Relaxed surfaces of SrZrO3 (Pnma)

Miller indices refer to the conventional cell with roughly a = 5.8 Å, b = 8.2 Å, c = 5.8 Å. A slab's termination, or an adsorbate's site, needn't be the most stable one. Unless it was free, the lattice is the bulk crystal's, which may come from another functional.

A (121) slab (48 O, 16 Sr and 16 Zr atoms), relaxed in r2SCAN:
80
Lattice="8.2263 0 0 -0.064 11.6213 0 0 0 26.6966" pbc="T T F"
O 4.052 1.807 8.01
O 4.134 7.643 8.048
O 8.103 9.774 8.023
O 8.109 3.937 8.055
O 2.067 5.672 8.747
Sr 2.075 2.993 8.799
Sr 6.127 2.867 8.948
Sr 2.074 8.752 8.863
Sr 6.208 8.585 8.992
O 2.061 11.32 8.987
Zr 4.119 0.209 9.092
O 6.238 0.281 9.087
Zr 0.03 5.564 9.092
Zr 4.07 6.028 9.104
Zr -0.046 11.378 9.084
O 6.177 5.876 9.189
O 4.021 4.03 10.095
O 0.178 7.566 10.068
O 4.31 9.858 10.107
O 0.372 1.698 10.162
O 3.954 1.109 10.839
O 0.151 4.677 10.847
O 3.861 6.941 10.83
O 8.033 10.467 10.827
O 6.211 2.79 11.557
Sr 1.979 0.002 11.906
Sr 6.154 0.086 11.862
Zr 0.049 2.817 11.868
Zr 4.16 2.97 11.868
O 6.178 8.342 11.855
Zr 0.012 8.608 11.853
Zr 4.127 8.78 11.853
O 2.059 9.046 11.943
Sr 6.279 5.777 11.973
Sr 2.128 5.689 12.077
O 2.101 2.987 12.231
O 8.102 1.154 13.083
O 4.347 4.639 13.064
O 0.218 6.96 13.068
O 4.419 10.382 13.118
O 4.333 1.709 13.613
O 7.952 4.103 13.579
O 3.927 7.525 13.629
O 8.024 9.845 13.633
O 2.044 11.497 14.465
Sr 2.017 8.796 14.62
Sr 6.093 8.707 14.724
Zr 4.16 0.046 14.828
Sr 6.281 2.777 14.835
Sr 2.23 2.861 14.791
O 2.087 5.438 14.754
Zr 0.018 5.704 14.843
Zr 4.133 5.877 14.843
O 6.194 6.143 14.842
Zr -0.015 11.515 14.828
O 6.224 0.073 15.139
O 3.994 9.808 15.85
O 0.255 1.754 15.858
O 4.338 4.018 15.87
O 0.284 7.543 15.866
O 3.837 1.165 16.535
O 8.062 4.626 16.59
O 3.967 6.918 16.629
O 0.125 10.454 16.601
O 6.195 8.609 17.508
O 6.198 2.583 17.61
Zr 0.09 2.654 17.605
Zr 4.191 3.106 17.613
Zr 0.075 8.457 17.593
Zr 4.115 8.92 17.605
O 2.084 3.164 17.71
Sr 6.164 5.899 17.704
Sr 6.244 11.618 17.748
Sr 2.071 5.732 17.834
O 2.079 8.812 17.95
Sr 2.07 11.492 17.897
O 0.011 6.841 18.649
O 4.262 10.547 18.641
O 0.158 1.056 18.687
O 4.269 4.71 18.674

A (101) slab (36 O, 12 Sr and 12 Zr atoms), relaxed in r2SCAN with the first 20 atoms held:
60
Lattice="8.209 0 0 0 8.2263 0 0 0 26.2179" pbc="T T F"
O 2.052 3.79 11.813
O 4.427 1.962 11.905
O 7.886 1.962 11.905
O 6.157 7.749 11.966
Zr 0 4.017 12.196
Zr 4.104 4.017 12.196
Zr 0 8.13 12.196
Zr 4.104 8.13 12.196
O 2.052 0.285 12.426
O 0.323 6.072 12.487
O 3.782 6.072 12.487
O 6.157 4.244 12.579
Sr 6.157 2.043 14.1
Sr 6.157 6.211 14.155
O 4.427 0.179 14.253
O 7.886 0.179 14.253
O 0.323 3.71 14.252
O 3.782 3.71 14.252
Sr 2.052 5.904 14.35
Sr 2.052 1.846 14.405
O 2.052 8.194 7.715
O 6.157 3.868 7.922
O 4.194 6.092 7.951
O 8.119 6.092 7.951
Zr 4.131 4.061 8.195
Zr 8.183 4.061 8.195
Zr 0.072 8.125 8.163
Zr 4.033 8.125 8.163
O 6.157 0.001 8.336
O 0.064 1.978 8.442
O 4.04 1.978 8.442
O 2.052 4.07 8.416
Sr 6.157 2.02 9.928
Sr 6.157 6.182 9.875
Sr 2.052 1.906 10.085
O 4.404 4.343 10.14
O 7.909 4.343 10.14
O 0.336 7.871 10.118
O 3.769 7.871 10.118
Sr 2.052 5.943 10.174
O 2.052 7.801 16.017
O 6.157 3.57 16.076
O 4.492 6.051 16.093
O 7.822 6.051 16.093
Zr 0.014 3.992 16.343
Zr 4.091 3.992 16.343
Zr 4.131 8.108 16.356
Zr 8.182 8.108 16.356
O 2.052 4.444 16.512
O 0.386 1.93 16.567
O 3.719 1.93 16.567
O 6.157 0.182 16.76
Sr 6.157 6.029 18.123
Sr 6.157 2.262 18.167
Sr 2.052 1.556 18.306
O 4.466 4.151 18.345
O 7.847 4.151 18.345
Sr 2.052 6.121 18.269
O 0.376 7.892 18.367
O 3.728 7.892 18.367

A (001) slab (24 O, 8 Sr and 8 Zr atoms), relaxed in r2SCAN:
40
Lattice="5.8395 0 0 0 8.209 0 0 0 26.5773" pbc="T T F"
O 3.959 4.152 8.034
O 3.959 8.162 8.034
O 0.253 2.052 8.543
Sr 2.79 2.052 8.699
Sr 2.78 6.157 8.897
Zr 5.624 0.049 8.996
Zr 5.624 4.056 8.996
O 0.2 6.157 8.994
O 1.746 0.177 10.116
O 1.746 3.927 10.116
O 4.753 0.249 10.75
O 4.753 3.855 10.75
O 3.138 6.157 11.412
Zr 2.89 4.118 11.799
Zr 2.89 8.196 11.799
Sr 0.202 2.052 11.895
Sr 5.691 6.157 11.88
O 2.849 2.052 12.193
O 1.275 4.406 13.053
O 1.275 7.907 13.053
O 4.195 4.406 13.524
O 4.195 7.907 13.524
O 5.769 2.052 14.384
Sr 3.122 2.052 14.683
Sr 2.771 6.157 14.697
Zr 5.809 4.118 14.778
Zr 5.809 8.196 14.778
O 0.219 6.157 15.165
O 1.834 0.249 15.827
O 1.834 3.855 15.827
O 4.666 0.177 16.461
O 4.666 3.927 16.461
Zr 2.705 0.049 17.581
Zr 2.705 4.056 17.581
O 3.12 6.157 17.584
Sr 5.699 6.157 17.681
Sr 5.709 2.052 17.878
O 3.172 2.052 18.034
O 1.039 4.152 18.543
O 1.039 8.162 18.543

A (100) slab (24 O, 8 Sr and 8 Zr atoms), relaxed in r2SCAN:
40
Lattice="5.7942 0 0 0 8.209 0 0 0 26.6667" pbc="T T F"
O 1.062 4.176 8.025
O 1.062 8.137 8.025
Sr 0.014 2.052 8.749
O 3.3 6.157 8.706
O 2.843 2.052 8.964
Zr 2.709 4.169 9.018
Sr 5.725 6.157 9.005
Zr 2.709 8.144 9.018
O 4.657 0.204 10.111
O 4.657 3.901 10.111
O 1.797 4.372 10.759
O 1.797 7.942 10.759
Sr 2.928 2.052 11.715
Zr 5.742 4.11 11.83
O 5.433 6.157 11.79
Zr 5.742 8.204 11.83
O 0.411 2.052 11.919
Sr 2.873 6.157 12.167
O 4.136 0.292 13.09
O 4.136 3.813 13.09
O 1.239 4.396 13.577
O 1.239 7.917 13.577
Sr 5.77 2.052 14.499
O 3.308 6.157 14.748
Zr 2.845 0.005 14.837
Zr 2.845 4.099 14.837
O 2.536 2.052 14.877
Sr 0.031 6.157 14.952
O 4.694 0.267 15.908
O 4.694 3.837 15.908
O 1.76 4.308 16.555
O 1.76 8.005 16.555
Zr 5.606 0.065 17.649
Zr 5.606 4.04 17.649
Sr 2.828 2.052 17.662
O 5.74 6.157 17.703
Sr 2.911 6.157 17.918
O 0.403 2.052 17.961
O 3.959 0.072 18.642
O 3.959 4.033 18.642

A (010) slab (24 O, 8 Sr and 8 Zr atoms), relaxed in r2SCAN with the first 14 atoms held:
40
Lattice="5.7942 0 0 0 5.8395 0 0 0 30.0882" pbc="T T F"
Zr 0 0 12.127
Zr 2.897 2.92 12.127
O 4.14 1.254 12.449
O 4.551 4.173 12.449
O 0.431 0.109 14.179
Sr 5.755 2.742 14.179
O 2.466 3.028 14.179
Sr 2.936 5.662 14.179
O 4.14 1.254 15.909
O 4.551 4.173 15.909
Zr 0 0 16.231
Zr 2.897 2.92 16.231
O 1.243 1.666 16.554
O 1.654 4.586 16.554
O 4.264 1.39 7.818
O 4.427 4.31 7.818
Zr 5.73 0.03 8.109
Zr 2.962 2.949 8.109
O 1.394 1.52 8.332
O 1.503 4.439 8.332
Sr 2.831 0.107 9.942
Sr 0.066 3.026 9.942
O 3.313 2.868 10.061
O 5.378 5.788 10.061
O 1.245 1.667 11.79
O 1.652 4.586 11.79
Sr 2.869 0.179 18.263
O 3.31 2.81 18.283
Sr 0.028 3.099 18.263
O 5.381 5.73 18.283
O 1.172 1.738 20.082
O 1.725 4.658 20.082
Zr 2.913 2.892 20.377
Zr 5.778 5.811 20.377
O 4.059 1.168 20.631
O 4.632 4.088 20.631
Sr 0.118 2.671 22.223
Sr 2.779 5.591 22.223
O 0.381 0.17 22.374
O 2.516 3.09 22.374

A (140) slab (72 O, 24 Sr and 24 Zr atoms), relaxed in r2SCAN:
120
Lattice="5.7942 0 0 0 24.7584 0 0 0 26.5451" pbc="T T F"
O 5.349 2.671 7.527
O 0.724 15.1 7.674
O 1.663 5.605 7.89
O 3.891 17.649 7.953
O 0.391 23.019 8.036
O 5.398 10.693 8.071
Zr 0.09 4.364 8.185
Sr 2.989 10.674 8.226
Sr 2.788 22.84 8.208
Zr 5.662 16.714 8.254
Sr 0.059 0.618 8.735
O 2.552 0.631 8.918
O 4.304 5.318 8.892
Sr 5.764 13.08 8.945
O 4.292 20.715 8.862
Zr 2.823 6.835 9.02
O 1.739 8.593 9.018
O 3.268 13.051 8.97
O 1.277 17.877 8.967
Zr 2.99 19.166 9.045
Sr 2.684 15.55 9.427
O 4.445 8.054 9.571
O 1.596 20.647 9.554
Sr 3.071 3.156 9.72
Zr 0.016 9.637 9.679
Zr 5.772 21.991 9.673
O 0.648 3.724 9.978
O 5.114 15.887 9.959
O 4.233 23.323 10.148
O 1.335 11.201 10.256
O 4.187 10.8 10.615
O 1.402 23.361 10.671
Zr 2.925 0.053 10.814
O 4.59 1.422 10.825
O 2.359 6.359 10.859
Zr 2.882 12.459 10.888
O 3.441 18.619 10.851
Sr 5.659 6.212 11.01
O 1.481 14.038 10.961
Sr 0.143 18.763 11.091
O 1.657 1.501 11.659
Sr 2.912 8.92 11.682
O 4.46 13.555 11.678
O 5.413 21.185 11.73
Zr 0.017 2.781 11.835
O 0.384 8.946 11.805
Sr 2.884 21.503 11.786
O 4.155 4.145 11.89
Zr 5.781 15.161 11.89
O 1.32 16.789 12.097
Sr 5.737 11.591 12.655
Sr 0.074 24.198 12.678
O 1.236 4.189 12.772
Zr 2.845 5.486 12.845
O 4.257 16.283 12.761
O 3.388 24.107 12.789
O 2.424 11.884 12.909
Zr 2.939 17.852 12.85
O 4.337 6.948 12.952
O 1.689 19.567 13.012
O 4.586 19.03 13.533
O 5.321 1.954 13.636
O 1.44 6.891 13.593
Zr 5.742 8.352 13.7
Zr 0.042 20.745 13.695
O 4.134 9.649 13.773
O 0.491 14.49 13.756
O 1.36 22.314 13.784
Sr 2.84 2.247 13.89
Sr 2.971 14.399 13.867
O 4.217 21.807 14.448
O 3.281 4.892 14.74
O 1.258 9.694 14.655
Zr 2.914 11.058 14.71
Zr 2.883 23.435 14.655
Sr 5.781 17.093 14.759
O 2.516 17.412 14.815
O 1.562 0.283 14.867
Sr 0.015 4.919 14.864
O 4.554 12.337 14.886
Sr 2.762 7.627 15.535
Sr 3.04 19.834 15.454
O 4.378 24.559 15.584
Zr 5.779 1.379 15.657
O 5.256 7.48 15.686
O 1.693 12.416 15.72
Zr 0.028 13.785 15.731
O 0.544 19.978 15.694
O 1.29 3.039 15.93
O 4.299 15.236 15.874
O 4.233 2.637 16.289
O 1.336 15.274 16.397
O 3.545 10.115 16.567
O 2.217 22.71 16.586
Sr 0.174 10.682 16.825
Zr 2.914 4.201 16.866
Zr 2.874 16.606 16.872
O 1.548 5.784 16.974
O 4.493 17.95 16.991
Sr 5.581 23.047 17.118
O 4.637 5.245 17.527
Zr 5.72 7.003 17.525
Zr 0.092 19.431 17.5
O 0.371 0.788 17.575
Sr 2.867 0.758 17.6
O 5.449 13.208 17.627
O 4.174 20.72 17.578
O 1.407 8.52 17.653
O 1.395 17.882 17.683
Sr 2.956 13.22 17.81
Sr 0.092 3.165 18.319
Sr 5.685 15.756 18.338
Zr 2.765 21.883 18.291
Zr 2.987 9.474 18.36
O 2.501 3.146 18.475
O 3.288 15.578 18.509
O 0.994 20.947 18.593
O 4.56 8.233 18.655
O 3.621 23.497 18.871
O 2.452 11.167 19.018

A (051) slab (84 O, 28 Sr and 28 Zr atoms), relaxed in r2SCAN:
140
Lattice="5.8395 0 0 0 30.1116 0 0 0 26.5144" pbc="T T F"
O 5.507 27.095 7.275
O 0.024 9.403 7.729
O 4.507 23.818 7.774
Zr 5.805 25.323 7.848
O 1.825 24.607 7.975
O 2.692 16.222 8.221
O 0.149 1.222 8.259
Sr 2.608 1.582 8.274
Sr 0.18 16.527 8.317
Zr 0.005 7.813 8.719
Zr 2.886 22.954 8.652
O 5.677 14.152 8.822
Sr 5.535 28.972 8.75
O 3.029 29.417 8.834
Sr 3.14 14.025 9.034
O 4.349 6.502 9.156
O 1.612 6.723 9.228
O 1.292 21.711 9.171
O 4.052 3.38 9.333
O 1.296 3.761 9.343
O 4.628 18.383 9.337
O 1.52 18.768 9.274
O 4.213 21.438 9.327
Zr 5.79 20.082 9.42
Zr 2.875 5.046 9.453
Sr 0.21 11.14 9.475
O 5.735 25.715 9.824
Sr 2.694 26.252 9.831
Zr 5.751 2.264 9.901
O 2.647 10.773 9.876
Zr 2.889 17.321 9.857
O 5.684 8.786 10.434
O 3.037 23.832 10.401
Sr 3.016 8.468 10.603
O 1.209 16.16 10.625
Sr 5.618 23.324 10.596
O 1.577 1.127 10.729
O 4.151 15.759 10.715
O 4.467 0.832 10.844
O 1.184 28.214 10.836
Zr 2.848 29.556 10.802
Zr 0.003 14.413 10.852
O 1.761 13.308 10.973
O 4.643 12.709 11.084
O 4.106 27.873 11.062
Sr 2.732 20.666 11.228
Sr 0.101 5.655 11.3
O 2.853 5.145 11.41
O 0.039 20.172 11.391
Zr 2.905 11.695 11.638
Zr 5.756 26.807 11.709
O 5.643 3.27 11.922
O 3.011 18.285 11.872
Sr 3.034 2.674 12.039
Sr 5.598 17.638 11.993
O 1.618 25.637 12.267
O 1.229 10.576 12.422
O 1.585 7.581 12.471
O 4.101 10.138 12.48
O 1.25 22.632 12.463
O 4.516 25.265 12.475
O 4.536 7.244 12.619
Zr 5.795 8.988 12.603
O 4.167 22.309 12.615
Zr 2.875 23.974 12.578
Sr 0.094 0.062 12.77
Sr 2.721 15.056 12.795
O 0.061 14.697 12.942
O 2.763 29.711 12.994
Zr 2.892 6.194 13.259
Zr 5.812 21.15 13.255
O 5.683 27.744 13.52
O 2.981 12.648 13.573
Sr 5.641 12.288 13.72
Sr 3.014 27.283 13.745
Zr 5.795 3.37 13.936
O 1.247 5.035 13.899
Zr 2.875 18.357 13.911
O 1.616 20.1 13.896
O 1.597 2.079 14.039
O 1.181 17.206 14.034
O 4.505 19.764 14.043
O 4.17 4.713 14.051
O 4.149 16.768 14.092
O 4.537 1.708 14.248
Sr 2.679 9.706 14.521
Sr 0.114 24.67 14.476
O 0.092 9.059 14.643
O 2.723 24.075 14.592
Zr 2.837 0.537 14.806
Zr 5.825 15.649 14.877
O 2.959 7.173 15.124
O 5.773 22.199 15.105
Sr 3.021 21.689 15.214
Sr 5.652 6.678 15.286
O 1.723 14.635 15.43
O 4.681 14.037 15.541
O 1.186 29.583 15.452
Zr 2.923 12.932 15.662
O 1.547 26.512 15.67
Zr 5.768 27.9 15.713
O 4.104 29.242 15.678
O 1.231 11.586 15.799
O 4.496 26.217 15.785
Sr 2.698 4.02 15.919
O 4.129 11.184 15.889
Sr 0.096 18.877 15.911
O 0.117 3.512 16.114
O 2.764 18.558 16.08
O 5.566 16.572 16.638
Zr 2.831 25.08 16.614
Sr 5.614 1.092 16.683
O 2.816 1.63 16.691
Zr 5.809 10.023 16.658
Sr 3.13 16.204 17.04
Zr 2.87 7.263 17.094
Zr 5.795 22.299 17.061
O 1.293 5.906 17.187
O 4.44 8.577 17.24
O 1.708 8.961 17.177
O 4.216 23.584 17.171
O 1.132 23.964 17.181
O 4.212 5.634 17.344
O 4.532 20.621 17.286
O 1.43 20.842 17.358
Sr 0.22 13.319 17.481
O 2.757 13.192 17.692
O 0.109 28.038 17.68
Zr 2.925 19.531 17.796
Sr 2.616 28.484 17.764
Zr 5.806 4.39 17.863
Sr 3.1 10.817 18.198
Sr 5.527 25.762 18.24
O 5.611 11.122 18.294
O 3.069 26.122 18.255
O 4.745 2.737 18.539
Zr 2.885 2.021 18.666
O 1.587 3.526 18.74
O 2.944 17.941 18.786
O 2.587 0.249 19.239

A (150) slab (84 O, 28 Sr and 28 Zr atoms), relaxed in r2SCAN:
140
Lattice="5.7942 0 0 0 30.3294 0 0 0 26.5597" pbc="T T F"
O 0.416 4.308 7.85
O 0.752 26.685 7.95
Sr 2.829 4.096 8.032
O 3.555 11.421 8.02
O 1.075 14.173 8.074
O 3.93 29.243 8.057
Zr 2.776 13.114 8.443
Zr 5.704 28.342 8.428
O 2.642 6.725 8.561
O 5.454 22.274 8.589
Sr 0.189 6.57 8.703
O 4.355 2.01 8.768
Sr 3.045 22.27 8.769
O 4.248 14.277 9.015
Zr 0.081 15.682 9.044
Zr 3.034 0.489 9.069
O 1.456 17.172 9.051
O 1.314 29.557 9.057
Sr 2.943 9.392 9.22
Sr 0.015 24.702 9.331
O 3.321 24.701 9.339
O 0.539 9.722 9.447
O 1.67 2.041 9.466
Zr 0.009 3.322 9.534
O 4.353 17.001 9.623
Sr 2.739 27.169 9.596
O 1.77 20.208 9.677
Zr 2.88 18.457 9.772
O 4.255 4.688 9.921
Sr 5.584 12.092 9.898
O 5.154 27.647 10.185
O 2.25 12.638 10.283
O 4.457 19.778 10.273
Zr 0.074 21.331 10.268
O 1.388 4.844 10.411
Zr 2.985 6.256 10.529
O 4.622 7.539 10.539
O 1.41 22.921 10.711
O 3.476 0.065 10.907
O 0.498 15.253 10.919
Sr 3.001 15.177 11.068
O 4.268 22.573 11.125
Sr 0.18 0.198 11.153
O 1.667 7.695 11.261
Zr 0.057 9.065 11.277
O 4.157 10.403 11.302
Zr 2.93 24.222 11.32
O 1.542 25.832 11.28
O 5.466 2.651 11.609
Sr 5.74 17.982 11.591
Sr 2.927 3.017 11.686
O 2.477 18.042 11.664
O 4.522 25.378 12.012
O 4.498 13.234 12.081
Zr 0.03 26.998 12.13
O 1.317 10.485 12.213
Zr 2.89 11.81 12.2
Sr 2.984 20.801 12.31
O 1.343 28.653 12.297
Sr 0.117 5.8 12.445
O 0.477 20.765 12.428
O 3.42 5.623 12.513
Zr 0.038 14.583 12.861
O 4.288 28.163 12.947
Zr 2.985 29.739 12.947
O 1.742 1.145 13.01
O 1.611 13.293 12.986
O 4.332 16.053 12.982
Sr 5.783 23.461 13.152
O 5.365 8.349 13.251
O 2.468 23.747 13.309
Sr 2.886 8.635 13.408
O 4.639 0.621 13.55
Zr 0.088 2.357 13.612
O 1.391 3.933 13.613
O 1.435 16.043 13.578
O 4.508 18.803 13.573
Zr 2.935 17.513 13.698
O 0.523 26.474 14.047
O 3.374 11.331 14.132
Sr 3.014 26.296 14.115
Sr 0.087 11.295 14.25
O 4.24 3.443 14.263
O 4.214 21.611 14.347
Zr 2.927 5.098 14.43
Zr 5.787 20.286 14.359
O 1.625 6.718 14.548
O 1.601 18.862 14.479
O 5.374 14.054 14.896
Sr 0.03 29.079 14.874
Sr 2.843 14.114 14.968
O 2.569 29.445 14.951
Zr 0.033 7.874 15.239
O 4.439 6.264 15.28
O 1.26 21.694 15.258
Zr 2.954 23.031 15.283
O 4.564 24.401 15.299
Sr 3.077 1.569 15.406
O 1.371 9.523 15.435
Sr 0.104 16.919 15.492
O 3.396 16.843 15.641
O 0.579 1.702 15.653
O 4.307 9.175 15.849
O 1.725 24.557 16.021
Zr 0.088 25.84 16.031
O 4.285 27.252 16.149
Zr 2.972 10.765 16.292
O 1.56 12.318 16.287
O 5.148 19.459 16.276
O 2.257 4.449 16.375
O 1.358 27.408 16.638
Sr 2.686 20.004 16.662
Zr 5.777 13.639 16.788
O 4.667 11.888 16.882
O 1.456 15.095 16.937
Sr 5.636 4.927 16.964
Zr 2.906 28.774 17.026
O 3.436 22.374 17.113
O 4.567 30.055 17.094
O 0.423 7.395 17.221
Sr 2.912 7.394 17.229
Sr 0.046 22.704 17.34
Zr 0.137 1.278 17.491
O 4.211 2.539 17.503
O 4.353 14.924 17.508
Zr 2.978 16.414 17.516
O 1.351 17.819 17.545
Sr 0.148 9.826 17.791
O 1.458 30.086 17.792
Sr 3.086 25.526 17.857
O 2.557 9.822 17.971
O 5.539 25.371 17.998
Zr 2.807 3.754 18.132
Zr 5.673 18.982 18.117
O 1.033 2.853 18.503
O 3.972 17.923 18.486
O 0.658 20.675 18.54
Sr 5.726 28 18.528
O 3.649 5.411 18.61
O 3.313 27.788 18.71
